Relaxed structures from a DFT study of interstitial O at the coincidence interface of Si-terminated NiSi2(111) with Ti-terminated TiN(111)

They can include metastable forms and reference structures, such as a clean host or a free molecule. Learned potentials proposed many of the starting structures, and made any amorphous part.

A slab (N36Ni35OSi70Ti48, net moment 7.3 μB), relaxed in r2SCAN with the first 45 atoms held:
190
Lattice="9.52 3.2978 0 -7.616 6.5957 0 0 0 36.29" pbc="T T F"
N 3.157 1.159 12.534
N 0.295 1.735 12.628
N 5.086 3.35 12.628
N -3.527 4.989 12.628
N -2.555 2.259 12.672
N 7.907 2.807 12.701
N 2.234 3.922 12.666
N -0.645 4.449 12.701
N -6.39 5.574 12.666
N 4.113 6.116 12.701
N 1.253 6.656 12.745
N -1.605 7.173 12.666
Ti 4.711 1.685 13.67
Ti 1.925 2.243 13.67
Ti -4.781 6.147 13.67
Ti -0.062 0.108 13.814
Ti 3.856 4.473 13.814
Ti -1.939 5.492 13.814
Ti -0.971 2.774 13.925
Ti -3.793 3.373 13.925
Ti 6.619 3.927 13.925
Ti 0.979 4.978 13.91
Ti 2.844 7.257 13.91
Ti -0.063 7.733 13.91
Si 1.121 2.339 15.942
Si 5.196 2.333 15.942
Si -4.462 5.402 15.942
Si 2.997 5.608 15.928
Si -0.526 5.669 15.928
Si 1.288 8.69 15.928
Si -2.555 2.259 15.977
Ni 3.157 1.159 16.403
Ni -0.691 1.114 16.601
Ni -2.496 4.445 16.601
Ni 5.042 4.515 16.601
Ni 1.219 4.474 16.86
Ni 3.159 7.717 16.86
Ni -0.619 7.776 16.86
Si -0.662 3.339 17.449
Si 3.169 3.348 17.356
Si 6.954 3.377 17.449
Si -6.36 6.671 17.356
Si -2.569 6.651 17.356
Si 5.083 6.656 17.449
Si 1.253 6.656 17.575
Ti -0.021 0.06 6.503
Ti 4.747 1.713 6.5
Ti 1.883 2.262 6.5
Ti -0.972 2.81 6.503
Ti -3.823 3.357 6.503
Ti 6.649 3.912 6.503
Ti 3.792 4.462 6.503
Ti 0.934 5.01 6.506
Ti -1.918 5.555 6.503
Ti -4.777 6.103 6.5
Ti 2.839 7.205 6.506
Ti -0.015 7.757 6.506
N 1.566 0.609 7.652
N -1.289 1.158 7.664
N 6.33 2.257 7.66
N 3.475 2.813 7.652
N 0.62 3.359 7.66
N -2.235 3.906 7.663
N -5.096 4.459 7.66
N 5.378 5.011 7.664
N 2.523 5.562 7.663
N -0.33 6.104 7.663
N -3.187 6.653 7.652
N 1.566 8.303 7.663
Ti 3.157 1.16 8.859
Ti 0.298 1.713 8.882
Ti -2.555 2.259 8.896
Ti 7.915 2.806 8.893
Ti 5.065 3.359 8.882
Ti 2.208 3.915 8.882
Ti -0.648 4.457 8.893
Ti -3.509 5.003 8.882
Ti -6.371 5.557 8.882
Ti 4.108 6.11 8.893
Ti 1.253 6.656 8.902
Ti -1.599 7.2 8.882
N 4.754 1.711 10.138
N 1.881 2.267 10.137
N -4.78 6.097 10.137
N -0.037 0.053 10.159
N -0.97 2.806 10.169
N -3.822 3.358 10.169
N 6.646 3.91 10.169
N 3.795 4.479 10.159
N 0.943 5.013 10.172
N -1.904 5.543 10.159
N 2.83 7.209 10.172
N -0.015 7.746 10.172
Ti 1.559 0.603 11.381
Ti 6.358 2.259 11.441
Ti 3.474 2.821 11.381
Ti 0.604 3.381 11.44
Ti -5.107 4.433 11.44
Ti -3.178 6.649 11.381
Ti -1.287 1.155 11.452
Ti -2.234 3.908 11.452
Ti 5.375 5.01 11.452
Ti 2.515 5.564 11.475
Ti -0.324 6.109 11.475
Ti 1.567 8.294 11.475
Si 3.158 1.159 18.836
Si -0.653 1.152 18.946
Si -2.546 4.459 18.946
Si 5.058 4.465 18.946
Si 1.253 4.466 19.095
Si -0.642 7.752 19.095
Si 3.151 7.751 19.095
Ni 3.189 3.333 19.738
Ni -2.591 6.643 19.74
Ni -6.355 6.694 19.739
Ni -0.673 3.334 19.784
Ni 6.957 3.387 19.788
Ni 5.093 6.648 19.787
Ni 1.254 6.656 19.906
Si 5.065 2.244 20.546
Si 1.266 2.269 20.54
Si -4.472 5.56 20.545
Si -2.554 2.258 20.592
Si -0.677 5.544 20.557
Si 3.181 5.538 20.56
Si 1.258 8.882 20.561
Si -0.659 3.346 22.113
Si 3.176 3.345 22.086
Si 6.962 3.372 22.119
Si -6.355 6.677 22.087
Si -2.574 6.651 22.088
Si 5.078 6.653 22.117
Si 1.255 6.658 22.182
Ni 5.069 2.248 22.889
Ni -2.554 2.259 22.924
Ni 1.262 2.274 22.875
Ni -0.675 5.548 22.882
Ni 3.176 5.541 22.889
Ni -4.472 5.555 22.883
Ni 1.259 8.882 22.89
Si -0.642 1.175 23.682
Si 3.153 1.159 23.664
Si 5.067 4.448 23.683
Si -2.57 4.458 23.683
Si 1.249 4.463 23.665
Si -0.645 7.753 23.665
Si 3.153 7.753 23.671
Si -2.557 2.258 25.242
Si 1.257 2.264 25.215
Si 5.061 2.257 25.23
Si -4.464 5.555 25.223
Si -0.663 5.557 25.222
Si 3.16 5.552 25.229
Si 1.257 8.866 25.23
Ni -0.642 1.171 26
Ni 3.152 1.157 25.985
Ni -2.562 4.457 26.002
Ni 1.244 4.461 25.985
Ni 5.06 4.454 26.003
Ni -0.645 7.756 25.986
Ni 3.154 7.752 25.995
Si -0.655 3.364 26.798
Si 3.155 3.355 26.775
Si 6.965 3.357 26.777
Si 5.056 6.649 26.799
Si -6.36 6.657 26.794
Si -2.557 6.664 26.776
Si 1.247 6.658 26.794
Si -0.633 1.165 28.369
Si 3.169 1.161 28.392
Si -2.559 4.44 28.371
Si 5.059 4.438 28.4
Si 1.239 4.463 28.362
Si -0.66 7.761 28.392
Si 3.157 7.751 28.373
Ni 3.134 3.363 29.023
Ni 6.985 3.367 29.024
Ni -2.553 6.635 29.024
Ni -0.652 3.357 29.086
Ni -6.36 6.648 29.071
Ni 1.254 6.655 29.071
Ni 5.056 6.652 29.076
Si -2.561 2.243 29.789
Si 1.265 2.26 29.789
Si 3.152 5.54 29.785
Si -4.447 5.561 29.79
Si -0.663 5.567 29.787
Si 1.243 8.86 29.784
Si 5.059 2.258 29.96
O 5.059 2.269 31.5

A slab (N36Ni35OSi70Ti48, net moment 7.3 μB), relaxed in r2SCAN with the first 45 atoms held:
190
Lattice="9.52 3.2978 0 -7.616 6.5957 0 0 0 36.29" pbc="T T F"
N 3.157 1.159 12.534
N 0.295 1.735 12.628
N 5.086 3.35 12.628
N -3.527 4.989 12.628
N -2.555 2.259 12.672
N 7.907 2.807 12.701
N 2.234 3.922 12.666
N -0.645 4.449 12.701
N -6.39 5.574 12.666
N 4.113 6.116 12.701
N 1.253 6.656 12.745
N -1.605 7.173 12.666
Ti 4.711 1.685 13.67
Ti 1.925 2.243 13.67
Ti -4.781 6.147 13.67
Ti -0.062 0.108 13.814
Ti 3.856 4.473 13.814
Ti -1.939 5.492 13.814
Ti -0.971 2.774 13.925
Ti -3.793 3.373 13.925
Ti 6.619 3.927 13.925
Ti 0.979 4.978 13.91
Ti 2.844 7.257 13.91
Ti -0.063 7.733 13.91
Si 1.121 2.339 15.942
Si 5.196 2.333 15.942
Si -4.462 5.402 15.942
Si 2.997 5.608 15.928
Si -0.526 5.669 15.928
Si 1.288 8.69 15.928
Si -2.555 2.259 15.977
Ni 3.157 1.159 16.403
Ni -0.691 1.114 16.601
Ni -2.496 4.445 16.601
Ni 5.042 4.515 16.601
Ni 1.219 4.474 16.86
Ni 3.159 7.717 16.86
Ni -0.619 7.776 16.86
Si -0.662 3.339 17.449
Si 3.169 3.348 17.356
Si 6.954 3.377 17.449
Si -6.36 6.671 17.356
Si -2.569 6.651 17.356
Si 5.083 6.656 17.449
Si 1.253 6.656 17.575
Ti -0.021 0.06 6.503
Ti 4.747 1.712 6.5
Ti 1.883 2.262 6.5
Ti -0.972 2.81 6.503
Ti -3.823 3.357 6.503
Ti 6.649 3.912 6.503
Ti 3.792 4.462 6.503
Ti 0.934 5.01 6.506
Ti -1.918 5.555 6.503
Ti -4.777 6.103 6.5
Ti 2.839 7.205 6.506
Ti -0.015 7.757 6.506
N 1.566 0.609 7.652
N -1.289 1.158 7.663
N 6.33 2.257 7.66
N 3.475 2.813 7.652
N 0.62 3.359 7.66
N -2.235 3.906 7.663
N -5.096 4.459 7.659
N 5.378 5.011 7.663
N 2.523 5.562 7.662
N -0.33 6.104 7.662
N -3.187 6.653 7.652
N 1.566 8.303 7.662
Ti 3.157 1.16 8.859
Ti 0.298 1.713 8.882
Ti -2.555 2.259 8.896
Ti 7.915 2.806 8.893
Ti 5.065 3.359 8.882
Ti 2.208 3.915 8.882
Ti -0.648 4.457 8.893
Ti -3.509 5.003 8.881
Ti -6.371 5.557 8.882
Ti 4.108 6.11 8.893
Ti 1.253 6.656 8.902
Ti -1.599 7.2 8.882
N 4.754 1.711 10.137
N 1.881 2.267 10.137
N -4.78 6.097 10.137
N -0.037 0.053 10.159
N -0.97 2.806 10.169
N -3.822 3.358 10.169
N 6.646 3.91 10.169
N 3.795 4.479 10.159
N 0.943 5.013 10.172
N -1.904 5.543 10.159
N 2.83 7.209 10.172
N -0.015 7.746 10.172
Ti 1.559 0.603 11.381
Ti 6.359 2.259 11.44
Ti 3.474 2.821 11.381
Ti 0.604 3.381 11.44
Ti -5.107 4.433 11.44
Ti -3.178 6.649 11.381
Ti -1.287 1.156 11.452
Ti -2.234 3.908 11.452
Ti 5.375 5.01 11.452
Ti 2.515 5.564 11.475
Ti -0.323 6.109 11.475
Ti 1.567 8.294 11.475
Si 3.158 1.16 18.837
Si -0.652 1.152 18.946
Si -2.547 4.459 18.946
Si 5.057 4.463 18.946
Si 1.252 4.466 19.095
Si -0.642 7.753 19.095
Si 3.151 7.751 19.095
Ni 3.187 3.333 19.739
Ni -2.591 6.642 19.739
Ni -6.354 6.694 19.741
Ni -0.675 3.335 19.786
Ni 6.958 3.39 19.785
Ni 5.092 6.646 19.785
Ni 1.253 6.656 19.907
Si 5.066 2.245 20.542
Si 1.263 2.268 20.544
Si -4.471 5.558 20.545
Si -2.555 2.258 20.596
Si -0.677 5.544 20.561
Si 3.179 5.538 20.562
Si 1.258 8.884 20.561
Si -0.66 3.346 22.116
Si 3.173 3.343 22.087
Si 6.964 3.375 22.115
Si -6.352 6.674 22.088
Si -2.572 6.65 22.087
Si 5.079 6.65 22.116
Si 1.254 6.657 22.183
Ni 5.074 2.25 22.877
Ni -2.554 2.259 22.931
Ni 1.258 2.271 22.883
Ni -4.467 5.548 22.884
Ni -0.674 5.548 22.889
Ni 3.176 5.539 22.891
Ni 1.26 8.882 22.888
Si -0.645 1.173 23.691
Si 3.16 1.157 23.652
Si 5.068 4.445 23.688
Si -2.564 4.454 23.698
Si 1.249 4.461 23.672
Si -0.644 7.754 23.67
Si 3.153 7.752 23.671
Si 1.252 2.261 25.223
Si 5.066 2.255 25.215
Si -4.454 5.547 25.222
Si -0.659 5.555 25.23
Si 3.16 5.551 25.229
Si 1.256 8.867 25.226
Si -2.558 2.258 25.251
Ni -0.651 1.169 26.015
Ni 3.161 1.153 25.961
Ni -2.548 4.45 26.032
Ni 5.058 4.448 26.012
Ni 1.245 4.46 25.996
Ni -0.643 7.759 25.995
Ni 3.153 7.754 25.996
Si 3.147 3.347 26.78
Si -0.644 3.357 26.847
Si 6.967 3.36 26.8
Si -6.362 6.661 26.785
Si -2.554 6.658 26.782
Si 1.253 6.651 26.797
Si 5.056 6.655 26.795
Si 3.194 1.131 28.328
Si -0.653 1.158 28.378
Si -2.552 4.448 28.405
Si 5.055 4.45 28.376
Si 1.253 4.455 28.367
Si -0.635 7.745 28.369
Si 3.16 7.768 28.375
Ni 3.144 3.329 29.058
Ni 6.96 3.343 29.077
Ni -0.665 3.365 29.123
Ni -6.35 6.682 29.061
Ni -2.542 6.651 29.056
Ni 1.271 6.655 29.075
Ni 5.049 6.656 29.069
Si 5.042 2.25 29.779
Si 3.153 5.532 29.799
Si 6.928 5.538 29.817
Si -4.465 5.573 29.794
Si -0.646 5.593 29.819
Si 1.268 8.865 29.813
Si 1.31 2.225 29.919
O 0.282 2.825 30.964
